Relaxed point defects in InGa3N4 (Cm)

Each is one defect in a periodic cell, named by the atoms that it adds and removes. Nearby atoms may have rearranged, and its site needn't be the most stable one. Unless it was free, the lattice is the bulk crystal's, which may come from another functional.

V in place of one Ga atom (Ga26In9N36V, charge +1, atomic moments summing to 0.9 μB), relaxed in r2SCAN:
72
Lattice="0 -9.7984 0 9.4126 0 5.0259 -8.6812 -4.8992 5.0246" pbc="T T T"
N -1.525 -9.8 1.46
N -1.522 -6.534 1.466
N -1.523 -3.268 1.467
Ga -1.357 -11.434 2.528
V 4.676 -9.797 2.504
Ga -1.358 -8.165 2.529
Ga -1.355 -4.902 2.53
Ga 4.677 -6.509 2.553
Ga 4.678 -3.292 2.555
Ga -4.609 -11.432 2.916
Ga 1.397 -9.803 2.892
Ga -4.611 -8.174 2.917
Ga 1.424 -6.535 2.916
Ga -4.61 -4.903 2.909
Ga 1.424 -3.273 2.916
N 6.399 -9.801 3.445
N -5.617 -13.068 3.475
N 0.421 -11.433 3.475
N -5.618 -9.804 3.477
N 0.42 -8.174 3.476
N -5.617 -6.537 3.475
N 6.447 -6.533 3.48
N 0.416 -4.905 3.477
N 6.448 -3.274 3.48
N -2.858 -11.431 3.733
N 3.213 -9.806 3.662
N -2.861 -8.166 3.733
N 3.173 -6.538 3.734
N -2.862 -4.901 3.729
N 3.174 -3.265 3.734
In -8.68 -11.432 5.024
In -2.643 -9.798 5.023
In 3.389 -8.164 5.025
In -2.647 -6.532 5.01
In 3.379 -4.901 5.029
In -2.643 -3.265 5.007
In 3.391 -1.641 5.027
Ga -5.875 -13.067 5.461
Ga 0.177 -11.43 5.477
Ga -5.856 -9.803 5.476
Ga 6.202 -9.802 5.495
Ga 0.175 -8.175 5.478
Ga -5.877 -6.539 5.46
Ga 6.21 -6.535 5.486
Ga 0.176 -4.904 5.479
Ga 6.211 -3.274 5.486
N -6.797 -11.439 6.025
N -0.772 -9.803 6.026
N -6.798 -8.167 6.024
N 5.256 -8.171 6.024
N -0.779 -6.541 6.015
N -6.807 -4.903 6.011
N 5.257 -4.905 6.023
N -0.777 -3.267 6.015
N 5.26 -1.637 6.024
N -4.172 -13.084 6.525
N 1.862 -11.427 6.478
N -4.174 -9.799 6.487
N 1.86 -8.174 6.478
N -4.18 -6.512 6.53
N 1.852 -4.901 6.488
Ga 2.023 -13.065 7.548
Ga 2.022 -6.535 7.547
Ga 2.027 -9.801 7.557
Ga -1.217 -13.045 7.924
Ga -1.215 -9.803 7.943
Ga -1.22 -6.557 7.925
N 0.52 -13.062 8.747
N 0.52 -6.536 8.747
N 0.533 -9.8 8.756
In 0.731 -8.167 10.049
In 0.725 -4.899 10.035

V in place of one Ga atom (Ga26In9N36V, charge -2, atomic moments summing to 3.2 μB), loosely relaxed in r2SCAN:
72
Lattice="0 -9.7984 0 9.4126 0 5.0259 -8.6812 -4.8992 5.0246" pbc="T T T"
N 1.846 -6.522 1
N 1.85 -3.287 1.002
N -1.522 -9.801 1.492
N -1.528 -6.538 1.458
N -1.527 -3.262 1.457
Ga -1.357 -11.441 2.548
Ga -1.357 -8.161 2.545
Ga 4.659 -6.507 2.539
Ga -1.359 -4.9 2.516
Ga 4.658 -3.289 2.537
Ga -4.589 -11.449 2.932
Ga 1.438 -9.803 2.906
Ga -4.591 -8.161 2.93
Ga 1.418 -6.534 2.919
Ga -4.618 -4.906 2.903
Ga 1.421 -3.274 2.921
N -5.626 -13.07 3.468
N 0.42 -11.438 3.476
N -5.603 -9.806 3.484
N 6.518 -9.804 3.536
N 0.419 -8.17 3.477
N -5.627 -6.54 3.466
N 6.442 -6.537 3.474
N 0.403 -4.905 3.482
N 6.442 -3.273 3.474
N 3.206 -9.797 3.675
N 3.16 -6.52 3.744
N -2.869 -4.9 3.67
N 3.163 -3.272 3.747
N -2.842 -11.467 3.761
N -2.844 -8.134 3.755
In 3.4 -11.402 4.998
In -2.66 -9.798 5.019
In 9.39 -9.795 5.017
In 3.396 -8.188 4.997
In 3.369 -4.897 5.037
In -2.659 -6.466 5.073
In -2.661 -3.339 5.081
Ga -5.888 -13.051 5.467
Ga 0.187 -11.43 5.476
Ga -5.863 -9.804 5.483
Ga 6.217 -9.805 5.497
Ga 0.187 -8.181 5.477
Ga -5.885 -6.556 5.466
Ga 6.203 -6.542 5.478
Ga 0.164 -4.906 5.488
Ga 6.204 -3.271 5.478
N -0.743 -13.051 6.027
N -0.774 -9.806 6.016
N 5.259 -8.172 6.036
N -0.744 -6.561 6.026
N -6.821 -4.906 6.004
N 5.252 -4.906 6.01
N 5.261 -1.644 6.038
N -4.244 -12.959 6.465
N 1.871 -11.426 6.477
N -4.185 -9.797 6.488
N 1.87 -8.174 6.48
N -4.237 -6.634 6.463
N 1.845 -4.9 6.496
V -3.898 -4.896 7.412
Ga 2.026 -13.059 7.544
Ga 2.045 -9.801 7.548
Ga 2.025 -6.541 7.544
Ga -1.22 -13.077 7.939
Ga -1.23 -9.804 7.93
Ga -1.221 -6.531 7.938
N 0.527 -9.795 8.731
N 0.539 -13.053 8.751
N 0.536 -6.538 8.75
In 0.718 -11.42 10.038
In 0.722 -8.17 10.038

V in place of one Ga atom (Ga26In9N36V, charge -1, atomic moments summing to 2.5 μB), relaxed in r2SCAN:
72
Lattice="0 -9.7984 0 9.4126 0 5.0259 -8.6812 -4.8992 5.0246" pbc="T T T"
N 1.869 -6.535 1
N 1.868 -3.279 0.999
N -1.515 -9.799 1.464
N -1.527 -6.531 1.463
N -1.527 -3.268 1.464
Ga -1.354 -11.433 2.524
V 4.645 -9.804 2.5
Ga -1.354 -8.165 2.524
Ga 4.678 -6.521 2.531
Ga -1.354 -4.9 2.529
Ga 4.678 -3.282 2.531
Ga -4.605 -11.435 2.913
Ga 1.402 -9.804 2.912
Ga -4.607 -8.172 2.912
Ga 1.426 -6.536 2.917
Ga -4.606 -4.905 2.915
Ga 1.425 -3.274 2.917
N -5.616 -13.069 3.473
N 0.412 -11.441 3.478
N -5.617 -9.805 3.477
N 6.463 -9.805 3.488
N 0.411 -8.168 3.478
N -5.618 -6.54 3.47
N 6.446 -6.535 3.478
N 0.414 -4.906 3.479
N 6.446 -3.276 3.478
N -2.853 -11.427 3.723
N 3.159 -9.795 3.727
N -2.855 -8.166 3.72
N 3.176 -6.528 3.729
N -2.855 -4.897 3.727
N 3.176 -3.265 3.729
In -2.644 -13.058 5.017
In -2.648 -9.795 5.019
In 3.385 -8.161 5.026
In -2.644 -6.537 5.015
In 3.381 -4.896 5.026
In 3.386 -1.632 5.025
Ga -5.864 -13.059 5.471
Ga 0.176 -11.438 5.482
Ga -5.859 -9.805 5.479
Ga 6.216 -9.804 5.479
Ga 0.175 -8.172 5.481
Ga -5.865 -6.553 5.467
Ga 6.207 -6.537 5.48
Ga 0.175 -4.905 5.482
Ga 6.207 -3.273 5.48
N -0.774 -9.806 6.023
N 5.26 -8.172 6.025
N -0.772 -6.54 6.023
N -6.797 -4.907 6.024
N 5.258 -4.906 6.026
N -0.771 -3.272 6.024
N 5.262 -1.64 6.025
N -4.179 -13.035 6.472
N 1.857 -11.43 6.486
N -4.178 -9.8 6.482
N 1.854 -8.168 6.487
N -4.181 -6.568 6.469
N 1.853 -4.899 6.489
Ga 2.024 -6.534 7.55
Ga 2.026 -13.065 7.551
Ga 2.027 -9.8 7.554
Ga -1.227 -13.072 7.943
Ga -1.225 -9.805 7.939
Ga -1.226 -6.536 7.942
N 0.526 -9.796 8.748
N 0.53 -13.058 8.75
N 0.53 -6.533 8.751
In 0.728 -11.427 10.046
In 0.726 -8.166 10.045
In 0.738 -4.896 10.041

Cr in place of one Ga atom (CrGa26In9N36, charge +3), loosely relaxed in r2SCAN:
72
Lattice="0 -9.7984 0 9.4126 0 5.0259 -8.6812 -4.8992 5.0246" pbc="T T T"
N 1.857 -0.004 0.995
N -1.538 -9.8 1.466
N -1.517 -6.536 1.468
N -1.519 -3.265 1.468
Ga -1.358 -11.44 2.531
Cr 4.695 -9.799 2.523
Ga -1.357 -8.158 2.531
Ga -1.346 -4.9 2.521
Ga 4.688 -6.49 2.572
Ga 4.689 -3.31 2.574
Ga -4.62 -11.433 2.935
Ga 1.374 -9.805 2.877
Ga -4.622 -8.175 2.934
Ga 1.419 -6.534 2.907
Ga -4.614 -4.904 2.901
Ga 1.418 -3.274 2.907
N 6.266 -9.799 3.392
N -5.619 -13.074 3.483
N 0.434 -11.427 3.477
N -5.62 -9.805 3.48
N 0.438 -8.18 3.479
N -5.617 -6.533 3.484
N 6.442 -6.532 3.477
N 0.422 -4.904 3.474
N 6.442 -3.275 3.476
N 3.332 -9.802 3.605
N -2.865 -11.434 3.741
N -2.867 -8.166 3.738
N 3.176 -6.549 3.714
N -2.867 -4.9 3.72
N 3.175 -3.246 3.714
In -8.677 -11.431 5.025
In -2.633 -9.799 5.021
In -8.679 -8.168 5.024
In 3.39 -8.13 5.048
In -2.619 -6.524 4.98
In 3.378 -4.898 5.017
In -2.619 -3.274 4.983
In 9.385 0 5.011
In 3.391 -1.668 5.05
Ga -5.911 -13.081 5.446
Ga -5.915 -6.525 5.445
Ga 0.18 -11.423 5.477
Ga -5.856 -9.804 5.469
Ga 0.18 -8.186 5.477
Ga 6.214 -6.53 5.495
Ga 0.186 -4.904 5.472
Ga 6.214 -3.278 5.495
Ga 6.172 -9.802 5.576
N -6.78 -11.449 6.024
N -0.769 -9.804 6.027
N -6.782 -8.158 6.023
N 5.25 -8.165 6.032
N -0.778 -6.541 6.009
N 5.253 -4.904 6.016
N -0.779 -3.269 6.011
N 5.252 -1.642 6.03
N 1.861 -11.424 6.477
N -4.172 -9.797 6.483
N 1.861 -8.179 6.478
N 1.859 -4.901 6.48
N -4.158 -13.21 6.579
N -4.157 -6.384 6.582
Ga 2.019 -13.071 7.547
Ga 2.019 -6.53 7.545
Ga 2.029 -9.801 7.564
Ga -1.207 -12.993 7.901
Ga -1.204 -9.804 7.936
Ga -1.204 -6.614 7.899
N 0.505 -13.067 8.742
N 0.505 -6.531 8.743
N 0.533 -9.8 8.759

Cr in place of one Ga atom (CrGa26In9N36, charge +1, atomic moments summing to 1.8 μB), relaxed in r2SCAN:
72
Lattice="0 -9.7984 0 9.4126 0 5.0259 -8.6812 -4.8992 5.0246" pbc="T T T"
N -1.531 -9.8 1.459
N -1.52 -6.535 1.463
N -1.521 -3.267 1.464
Ga -1.357 -11.434 2.527
Cr 4.659 -9.798 2.516
Ga -1.357 -8.165 2.528
Ga 4.679 -6.52 2.548
Ga -1.353 -4.901 2.526
Ga 4.68 -3.281 2.548
Ga -4.609 -11.434 2.921
Ga 1.407 -9.803 2.896
Ga -4.61 -8.172 2.921
Ga 1.424 -6.535 2.914
Ga -4.609 -4.904 2.911
Ga 1.424 -3.273 2.914
N 6.375 -9.803 3.443
N -5.618 -13.07 3.479
N 0.425 -11.43 3.476
N -5.617 -9.803 3.478
N 0.426 -8.176 3.477
N -5.618 -6.536 3.48
N 6.444 -6.533 3.478
N 0.417 -4.904 3.475
N 6.444 -3.276 3.478
N -2.857 -11.435 3.736
N 3.24 -9.8 3.673
N -2.858 -8.164 3.734
N 3.175 -6.536 3.726
N -2.859 -4.901 3.724
N 3.176 -3.264 3.725
In -2.64 -9.798 5.022
In 3.391 -8.153 5.026
In -2.64 -6.529 5.011
In 3.382 -4.899 5.021
In -2.639 -3.272 5.01
In 3.392 -1.647 5.025
Ga -5.877 -13.073 5.466
Ga 0.178 -11.432 5.48
Ga -5.857 -9.803 5.476
Ga 6.192 -9.802 5.498
Ga 0.177 -8.175 5.481
Ga -5.877 -6.533 5.467
Ga 6.21 -6.534 5.486
Ga 0.179 -4.905 5.478
Ga 6.211 -3.274 5.486
N -6.797 -11.44 6.023
N -0.77 -9.804 6.026
N -6.798 -8.165 6.022
N 5.255 -8.167 6.029
N -0.775 -6.54 6.018
N -6.816 -4.903 6.016
N 5.256 -4.904 6.023
N -0.774 -3.269 6.017
N 5.257 -1.64 6.028
N -4.171 -13.12 6.522
N 1.865 -11.427 6.477
N -4.173 -9.799 6.485
N 1.863 -8.173 6.479
N -4.171 -6.478 6.525
N 1.858 -4.901 6.485
Ga 2.02 -13.067 7.549
Ga 2.02 -6.533 7.55
Ga 2.029 -9.8 7.557
Ga -1.232 -13.052 7.925
Ga -1.218 -9.804 7.942
Ga -1.233 -6.555 7.927
N 0.512 -13.066 8.743
N 0.513 -6.532 8.745
N 0.532 -9.8 8.754
In 0.733 -11.434 10.044
In 0.732 -8.165 10.044
In 0.722 -4.898 10.036

Cr in place of one Ga atom (CrGa26In9N36, charge -1, atomic moments summing to 3.3 μB), relaxed in r2SCAN:
72
Lattice="0 -9.7984 0 9.4126 0 5.0259 -8.6812 -4.8992 5.0246" pbc="T T T"
In -0.001 -6.522 0.012
In 0 -3.274 0.015
N -1.553 -3.251 1.45
N -1.521 -9.795 1.46
N -1.55 -6.542 1.451
Ga -1.356 -11.428 2.528
Ga 4.69 -9.798 2.528
Ga -1.356 -8.164 2.53
Ga 4.676 -6.526 2.532
Ga -1.369 -4.895 2.496
Ga 4.673 -3.267 2.533
Ga -4.6 -11.43 2.92
Ga 1.433 -9.801 2.909
Ga -4.6 -8.168 2.921
Ga 1.413 -6.522 2.901
Ga -4.614 -4.904 2.92
Ga 1.41 -3.283 2.902
N 0.394 -4.899 3.325
N -5.602 -13.058 3.487
N 0.42 -11.428 3.466
N -5.612 -9.8 3.482
N 6.46 -9.805 3.476
N 0.419 -8.173 3.469
N -5.604 -6.545 3.488
N 6.435 -6.526 3.488
N 6.432 -3.28 3.491
N -2.852 -11.425 3.728
N 3.185 -9.795 3.725
N -2.852 -8.164 3.729
N 3.168 -6.522 3.724
N -2.856 -4.898 3.725
N 3.166 -3.271 3.725
In -2.63 -9.795 5.026
In 3.378 -8.154 5.016
In -2.611 -6.528 5.029
In 3.322 -4.896 5.045
In -2.616 -3.264 5.023
In 3.376 -1.636 5.015
Cr 0.193 -4.898 5.45
Ga -5.837 -13.068 5.48
Ga 0.183 -11.427 5.485
Ga -5.854 -9.8 5.483
Ga 6.212 -9.799 5.475
Ga 0.183 -8.178 5.491
Ga -5.839 -6.535 5.479
Ga 6.186 -6.531 5.477
Ga 6.184 -3.269 5.477
N -0.777 -12.981 6.046
N -6.791 -11.444 6.009
N 5.25 -11.426 6.023
N -0.762 -9.803 6.027
N -6.79 -8.157 6.011
N 5.252 -8.173 6.024
N -6.794 -4.901 6.018
N 5.228 -4.9 6.023
N -0.777 -6.623 6.055
N -4.159 -13.063 6.488
N 1.87 -11.427 6.498
N -4.171 -9.796 6.483
N 1.871 -8.171 6.498
N -4.161 -6.531 6.487
N 1.869 -4.903 6.576
Ga 2.027 -13.061 7.575
Ga 2.031 -9.799 7.562
Ga 2.025 -6.536 7.576
Ga -1.217 -13.052 7.933
Ga -1.225 -9.801 7.938
Ga -1.215 -6.557 7.937
N 0.525 -13.05 8.772
N 0.527 -9.796 8.758
N 0.525 -6.546 8.775
In 0.739 -4.898 10.04

Cr in place of one Ga atom (CrGa26In9N36, atomic moments summing to 2.6 μB), loosely relaxed in r2SCAN:
72
Lattice="0 -9.7984 0 9.4126 0 5.0259 -8.6812 -4.8992 5.0246" pbc="T T T"
In 0 -6.536 0.013
In 0.002 -3.265 0.01
N 1.874 -6.55 1.019
N 1.878 -3.276 1.01
N -1.512 -9.791 1.471
N -1.529 -6.532 1.478
N -1.527 -3.258 1.477
Ga -1.36 -11.425 2.542
Ga 4.675 -9.804 2.511
Ga 4.678 -6.535 2.543
Ga -1.357 -4.895 2.54
Ga 4.681 -3.27 2.542
Ga -1.367 -8.158 2.553
Ga -4.615 -11.431 2.921
Cr 1.38 -9.773 2.894
Ga -4.618 -8.179 2.917
Ga 1.423 -6.534 2.941
Ga -4.607 -4.907 2.927
Ga 1.431 -3.258 2.928
N -5.616 -13.069 3.479
N 0.413 -11.413 3.505
N -5.626 -9.807 3.492
N 6.432 -9.797 3.491
N 0.381 -8.149 3.549
N -5.613 -6.546 3.468
N 6.445 -6.538 3.496
N 0.413 -4.894 3.491
N 6.446 -3.269 3.498
N -2.862 -11.426 3.732
N 3.125 -9.791 3.667
N -2.871 -8.169 3.736
N 3.179 -6.531 3.744
N -2.855 -4.898 3.738
N 3.181 -3.263 3.741
In -2.639 -13.059 5.023
In 3.365 -11.408 5.009
In -2.657 -9.797 5.032
In 3.36 -8.179 5.019
In -2.637 -6.534 5.023
In -8.649 -4.9 5.034
In 3.383 -4.896 5.034
Ga -5.836 -13.069 5.482
Ga 0.166 -11.421 5.504
Ga -5.859 -9.812 5.496
Ga 6.21 -9.798 5.491
Ga 0.153 -8.158 5.527
Ga -5.827 -6.562 5.472
Ga 6.2 -6.538 5.495
Ga 0.174 -4.895 5.499
Ga 6.201 -3.264 5.495
N -0.775 -13.062 6.042
N 5.243 -11.425 6.026
N 5.243 -8.176 6.024
N -6.749 -4.932 6.01
N 5.258 -4.901 6.036
N -0.792 -9.797 6.053
N -0.784 -6.515 6.058
N -4.16 -13.059 6.491
N 1.856 -11.426 6.496
N -4.178 -9.803 6.503
N 1.85 -8.167 6.504
N -4.157 -6.547 6.49
N 1.857 -4.897 6.498
Ga 2.025 -13.062 7.56
Ga 2.019 -9.799 7.57
Ga 2.025 -6.531 7.562
Ga -1.226 -13.069 7.959
Ga -1.23 -9.803 7.967
Ga -1.231 -6.529 7.968
N 0.531 -13.068 8.767
N 0.524 -9.801 8.773
N 0.529 -6.53 8.768

Cr in place of one Ga atom (CrGa26In9N36, charge +2, atomic moments summing to 0.9 μB), relaxed in r2SCAN:
72
Lattice="0 -9.7984 0 9.4126 0 5.0259 -8.6812 -4.8992 5.0246" pbc="T T T"
N -1.538 -9.799 1.461
N -1.518 -6.536 1.467
N -1.518 -3.265 1.468
Ga -1.359 -11.435 2.531
Cr 4.686 -9.799 2.52
Ga -1.359 -8.163 2.531
Ga -1.351 -4.901 2.525
Ga 4.68 -6.509 2.566
Ga 4.682 -3.294 2.569
Ga -4.613 -11.431 2.925
Ga 1.394 -9.802 2.878
Ga -4.615 -8.174 2.926
Ga 1.422 -6.536 2.912
Ga -4.611 -4.903 2.901
Ga 1.422 -3.271 2.911
N 6.322 -9.803 3.411
N -5.617 -13.071 3.478
N 0.431 -11.426 3.475
N -5.618 -9.804 3.479
N 0.431 -8.179 3.476
N -5.617 -6.534 3.478
N 6.445 -6.536 3.479
N 0.42 -4.904 3.472
N 6.446 -3.274 3.479
N 3.283 -9.808 3.62
N -2.862 -11.433 3.742
N -2.864 -8.165 3.742
N 3.172 -6.546 3.729
N -2.864 -4.901 3.721
N 3.173 -3.254 3.728
In -8.676 -11.435 5.025
In -2.638 -9.799 5.028
In -8.678 -8.164 5.023
In 3.392 -8.151 5.036
In -2.639 -6.524 4.999
In 3.379 -4.9 5.023
In -2.636 -3.274 4.998
In 3.394 -1.652 5.039
Ga -5.892 -6.525 5.45
Ga -5.89 -13.079 5.451
Ga 0.178 -11.425 5.476
Ga -5.854 -9.803 5.474
Ga 6.181 -9.8 5.523
Ga 0.177 -8.181 5.476
Ga 6.213 -6.534 5.491
Ga 0.181 -4.904 5.472
Ga 6.214 -3.274 5.491
N -6.783 -11.447 6.025
N -0.77 -9.804 6.029
N -6.785 -8.158 6.023
N 5.253 -8.167 6.03
N -0.78 -6.541 6.008
N -6.82 -4.902 6.008
N 5.257 -4.904 6.017
N -0.779 -3.268 6.01
N 5.257 -1.639 6.029
N 1.862 -11.425 6.476
N -4.174 -9.8 6.491
N 1.86 -8.178 6.476
N 1.854 -4.9 6.483
N -4.163 -13.16 6.566
N -4.171 -6.438 6.572
Ga 2.02 -13.069 7.547
Ga 2.02 -6.532 7.545
Ga 2.028 -9.801 7.562
Ga -1.214 -13.023 7.909
Ga -1.209 -9.804 7.943
Ga -1.216 -6.584 7.907
N 0.509 -13.066 8.743
N 0.509 -6.532 8.741
N 0.535 -9.801 8.761
In 0.71 -4.9 10.035

Ag in place of one Ga atom (AgGa26In9N36, charge -2), relaxed in r2SCAN:
72
Lattice="0 -9.7984 0 9.4126 0 5.0259 -8.6812 -4.8992 5.0246" pbc="T T T"
In 0.006 -6.525 0.025
In 0.006 -3.269 0.024
N -1.561 -6.557 1.44
N -1.561 -3.237 1.44
N -1.525 -9.797 1.459
Ga -1.359 -11.429 2.531
Ga 4.685 -9.797 2.541
Ga -1.359 -8.164 2.529
Ga 4.681 -6.532 2.531
Ga -1.378 -4.896 2.475
Ga 4.68 -3.263 2.533
Ga -4.596 -11.426 2.93
Ga 1.422 -9.8 2.911
Ga -4.596 -8.174 2.929
Ga 1.423 -6.528 2.873
Ga -4.643 -4.901 2.9
Ga 1.424 -3.271 2.872
N 0.441 -4.898 3.063
N -5.579 -13.042 3.508
N 0.418 -11.433 3.469
N -5.616 -9.8 3.474
N 6.446 -9.802 3.502
N 0.417 -8.168 3.469
N -5.579 -6.559 3.506
N 6.419 -6.516 3.514
N 6.418 -3.289 3.517
N -2.851 -11.415 3.73
N 3.171 -9.796 3.734
N -2.85 -8.175 3.729
N 3.17 -6.531 3.714
N -2.867 -4.895 3.702
N 3.168 -3.263 3.715
In -2.611 -9.794 5.037
In 3.364 -8.153 5.023
In -2.628 -6.516 5.018
In 3.328 -4.896 5.027
In -2.626 -3.273 5.019
In 3.363 -1.639 5.023
Ag 0.272 -4.924 5.319
Ga -5.827 -13.075 5.478
Ga 0.163 -11.445 5.504
Ga -5.847 -9.8 5.474
Ga 6.199 -9.8 5.487
Ga 0.165 -8.161 5.504
Ga -5.825 -6.525 5.477
Ga 6.175 -6.532 5.485
Ga 6.175 -3.271 5.487
N -6.769 -11.457 5.979
N 5.236 -11.425 6.03
N -0.753 -9.803 6.042
N 5.236 -8.175 6.03
N -6.768 -8.142 5.978
N -6.8 -4.901 6.018
N 5.247 -4.902 6.021
N -0.891 -12.877 6.112
N -0.9 -6.74 6.117
N -4.17 -13.071 6.501
N 1.863 -11.428 6.504
N -4.167 -9.796 6.484
N 1.863 -8.165 6.505
N -4.17 -6.523 6.501
N 2.108 -4.896 6.685
Ga 2.042 -13.054 7.59
Ga 2.021 -9.798 7.56
Ga 2.043 -6.538 7.589
Ga -1.231 -13.044 7.954
Ga -1.23 -9.801 7.951
Ga -1.233 -6.561 7.958
N 0.525 -13.045 8.776
N 0.526 -9.797 8.769
N 0.526 -6.545 8.775
In 0.736 -4.895 10.036

Ag in place of one Ga atom (AgGa26In9N36, atomic moments summing to 1.6 μB), loosely relaxed in r2SCAN:
72
Lattice="0 -9.7984 0 9.4126 0 5.0259 -8.6812 -4.8992 5.0246" pbc="T T T"
N -1.536 -6.523 1.447
N -1.533 -3.268 1.45
N -1.511 -9.793 1.47
Ga -1.393 -11.442 2.527
Ga -1.397 -8.142 2.533
Ga 4.68 -6.537 2.529
Ga -1.36 -4.896 2.519
Ga 4.684 -3.266 2.527
Ga -4.615 -11.423 2.898
Ag 1.378 -9.77 2.874
Ga -4.62 -8.18 2.896
Ga 1.417 -6.528 2.92
Ga -4.606 -4.904 2.901
Ga 1.431 -3.277 2.912
N -5.603 -13.054 3.436
N -5.604 -6.551 3.43
N -5.63 -9.803 3.475
N 6.467 -9.799 3.486
N 6.446 -6.537 3.481
N 0.403 -4.894 3.483
N 6.447 -3.267 3.482
N 0.263 -7.987 3.579
N 0.289 -1.796 3.564
N -2.881 -11.422 3.727
N 3.324 -9.807 3.728
N -2.89 -8.171 3.725
N 3.171 -6.536 3.721
N -2.855 -4.898 3.72
N 3.178 -3.268 3.721
In -8.675 -11.434 5.024
In -2.656 -9.793 5.022
In -8.674 -8.163 5.023
In 3.371 -8.163 5.018
In -2.622 -6.537 5.001
In -8.643 -4.9 5.037
In 3.377 -4.903 5.015
In -2.629 -3.261 5.004
In 3.375 -1.645 5.021
Ga -5.805 -13.044 5.44
Ga -5.8 -6.571 5.431
Ga 0.15 -11.44 5.525
Ga -5.854 -9.807 5.483
Ga 6.215 -9.8 5.473
Ga 0.143 -8.143 5.527
Ga 6.198 -6.533 5.473
Ga 0.17 -4.896 5.494
Ga 6.201 -3.272 5.474
N -6.675 -4.914 5.817
N -6.8 -11.444 6.027
N -0.79 -9.795 6.042
N -6.796 -8.166 6.021
N 5.258 -8.175 6.012
N 5.252 -4.901 6.011
N 5.26 -1.63 6.013
N -0.786 -13.078 6.055
N -0.79 -6.505 6.065
N -4.146 -13.053 6.472
N 1.852 -11.428 6.487
N -4.176 -9.802 6.493
N 1.847 -8.166 6.487
N -4.143 -6.552 6.467
N 1.857 -4.897 6.484
Ga -3.943 -4.906 7.498
Ga 2.029 -13.065 7.554
Ga 2.019 -9.797 7.556
Ga 2.027 -6.529 7.552
Ga -1.218 -13.07 7.962
Ga -1.23 -9.801 7.956
Ga -1.22 -6.529 7.965
N 0.538 -13.068 8.762
N 0.525 -9.799 8.758
N 0.537 -6.53 8.762

Ag in place of one Ga atom (AgGa26In9N36, charge +2), loosely relaxed in r2SCAN:
72
Lattice="0 -9.7984 0 9.4126 0 5.0259 -8.6812 -4.8992 5.0246" pbc="T T T"
In 0.084 -9.766 0.059
N -1.536 -9.733 1.429
N -1.548 -3.253 1.42
N -1.495 -6.506 1.468
Ga -1.88 -11.392 2.253
Ga 4.709 -6.512 2.548
Ga -1.332 -4.871 2.514
Ga -1.294 -8.129 2.562
Ga 1.751 -3.624 2.766
Ga -4.704 -11.409 2.885
Ga -4.563 -8.14 2.899
Ga 1.435 -6.569 2.924
Ga -4.556 -4.886 2.919
Ag 2.191 -9.5 3.048
N 0.952 -1.587 3.16
N -5.586 -13.056 3.449
N -5.599 -9.762 3.449
N -5.558 -6.524 3.436
N 6.461 -9.781 3.474
N 0.385 -8.05 3.547
N 6.474 -6.505 3.495
N 0.464 -4.848 3.463
N 6.48 -3.217 3.477
N -0.064 -11.299 3.66
N -2.826 -8.157 3.723
N 3.202 -6.543 3.744
N -2.802 -4.865 3.738
N -2.975 -11.403 3.753
N 3.287 -3.216 3.775
In 3.381 -11.218 4.906
In -2.623 -13.028 5.014
In -8.642 -11.415 5.036
In -2.619 -9.772 5.023
In 3.389 -8.209 5.028
In -8.649 -8.127 5.029
In -2.579 -6.521 4.998
In 3.424 -4.902 5.058
Ga -5.81 -13.046 5.437
Ga -5.784 -9.835 5.416
Ga 6.195 -9.718 5.431
Ga -5.777 -6.516 5.42
Ga 6.162 -3.272 5.422
Ga 0.213 -8.095 5.482
Ga 6.244 -6.509 5.49
Ga 0.223 -4.863 5.494
N -6.723 -8.186 5.945
N -6.666 -4.896 5.889
N -6.758 -11.424 6.022
Ga 0.133 -11.374 6.008
N 5.267 -11.388 5.994
N 5.264 -8.129 6.002
N 5.29 -4.889 6.029
N -0.769 -13.037 6.063
N -0.777 -9.725 6.088
N -0.745 -6.467 6.054
N -4.142 -13.05 6.512
N 1.943 -11.393 6.509
N -4.145 -9.786 6.499
N 1.877 -8.117 6.506
N -4.119 -6.525 6.478
N 1.887 -4.869 6.49
Ga -3.922 -8.143 7.537
Ga -3.885 -4.9 7.472
Ga 2.072 -13.071 7.575
Ga 2.055 -9.721 7.584
Ga 2.06 -6.494 7.573
Ga -1.213 -13.055 8.011
Ga -1.222 -9.741 8.018
Ga -1.159 -6.497 7.955
N 0.555 -13.049 8.759
N 0.551 -9.776 8.773
N 0.568 -6.484 8.787
